Relaxed point defects in SbTi8 (R-3)

Each is one defect in a periodic cell, named by the atoms that it adds and removes. Nearby atoms may have rearranged, and its site needn't be the most stable one. Unless it was free, the lattice is the bulk crystal's, which may come from another functional.

One Ti vacancy (Sb6Ti47, net moment 32.2 μB), relaxed in r2SCAN:
53
Lattice="0 9.3655 2.8379 -8.1107 4.6827 -2.8379 -8.1107 -9.3655 5.6758" pbc="T T T"
Ti -6.294 3.011 -1.243
Ti -6.627 6.713 -1.197
Ti -8.094 9.255 -0.157
Ti -3.968 2.26 -0.029
Ti -8.15 4.685 0.109
Sb -4.064 7.156 0.088
Ti -5.423 4.685 1.031
Ti -5.345 -0.018 1.139
Ti -9.486 2.347 1.111
Ti -1.28 2.35 1.125
Ti -9.425 6.988 1.113
Ti -5.476 9.579 1.128
Ti -9.327 11.653 1.14
Ti -6.788 2.364 1.607
Ti -6.711 -2.306 1.728
Ti -2.643 4.704 1.678
Ti -6.723 7.036 1.709
Ti -10.823 9.38 1.737
Ti -10.812 -0.093 1.774
Ti -2.679 -0.071 1.766
Ti -10.777 4.688 1.783
Ti -2.726 9.376 1.767
Ti -8.082 4.685 2.718
Ti -12.229 -2.405 2.796
Ti -4.053 -2.345 2.76
Sb -8.088 9.377 2.83
Ti -8.099 -0.016 2.947
Sb -12.206 2.312 2.858
Sb -4.057 2.314 2.88
Ti -12.203 6.975 2.985
Ti -4.01 7.031 2.98
Ti -5.362 -4.697 3.905
Ti -13.631 -0.133 3.927
Ti -9.405 2.318 3.922
Ti -5.387 4.724 3.883
Ti -9.471 6.993 3.938
Ti -9.565 -2.403 3.96
Ti -5.438 -0.061 4.031
Ti -13.526 4.697 4.267
Ti -6.798 -6.939 4.52
Ti -11.457 -4.762 4.476
Ti -14.89 2.224 4.536
Ti -6.731 2.308 4.519
Ti -6.853 -2.362 4.584
Ti -10.788 0.057 4.593
Ti -10.783 4.694 4.591
Ti -8.093 0.042 5.58
Sb -8.051 4.693 5.613
Ti -8.249 -4.686 5.694
Ti -12.159 2.353 5.757
Ti -9.431 -2.318 6.783
Ti -9.598 2.427 6.78
Sb -8.109 -0.001 8.477

One Sb vacancy (Sb5Ti48, net moment 40.8 μB), relaxed in r2SCAN:
53
Lattice="0 9.3655 2.8379 -8.1107 4.6827 -2.8379 -8.1107 -9.3655 5.6758" pbc="T T T"
Ti -6.684 2.316 -1.038
Ti -6.779 7.108 -1.043
Ti -4.021 2.312 -0.095
Ti -8.095 9.41 -0.091
Sb -8.112 -0.012 0.027
Ti -8.105 4.683 0.026
Sb -4.055 7.024 0
Ti -1.29 2.26 1.02
Ti -9.426 11.782 1.029
Ti -5.374 -0.023 1.101
Ti -9.466 2.393 1.055
Ti -5.443 4.633 1.058
Ti -9.402 7.018 1.051
Ti -5.359 9.398 1.117
Ti -2.664 4.653 1.719
Ti -10.83 9.399 1.727
Ti -6.732 -2.31 1.769
Ti -2.742 -0.056 1.788
Ti -10.81 -0.04 1.752
Ti -6.807 2.34 1.782
Ti -10.778 4.725 1.754
Ti -6.723 6.99 1.774
Ti -2.6 9.369 1.811
Ti -4.054 -2.367 2.74
Ti -12.215 -2.332 2.737
Ti -8.098 4.69 2.691
Sb -12.16 2.343 2.828
Sb -4.062 2.34 2.847
Ti -12.168 7.05 2.936
Ti -4.007 7.015 2.938
Ti -8.123 -0.007 2.985
Ti -13.621 -4.687 3.864
Ti -5.392 -4.716 3.949
Ti -9.498 -2.308 3.902
Ti -5.443 -0.042 3.922
Ti -9.415 2.343 3.894
Ti -13.479 4.738 3.888
Ti -5.412 4.723 3.923
Ti -9.489 6.993 3.907
Ti -13.557 0.03 3.957
Ti -6.796 -7.1 4.647
Ti -10.863 -4.716 4.559
Ti -6.82 -2.335 4.625
Ti -10.779 0.05 4.618
Ti -6.755 2.29 4.62
Ti -10.848 4.705 4.575
Ti -14.931 2.422 4.656
Sb -8.11 4.694 5.649
Ti -8.116 0 5.65
Ti -8.127 -4.727 5.767
Ti -12.201 2.371 5.771
Ti -9.443 -2.426 6.719
Ti -9.538 2.367 6.714
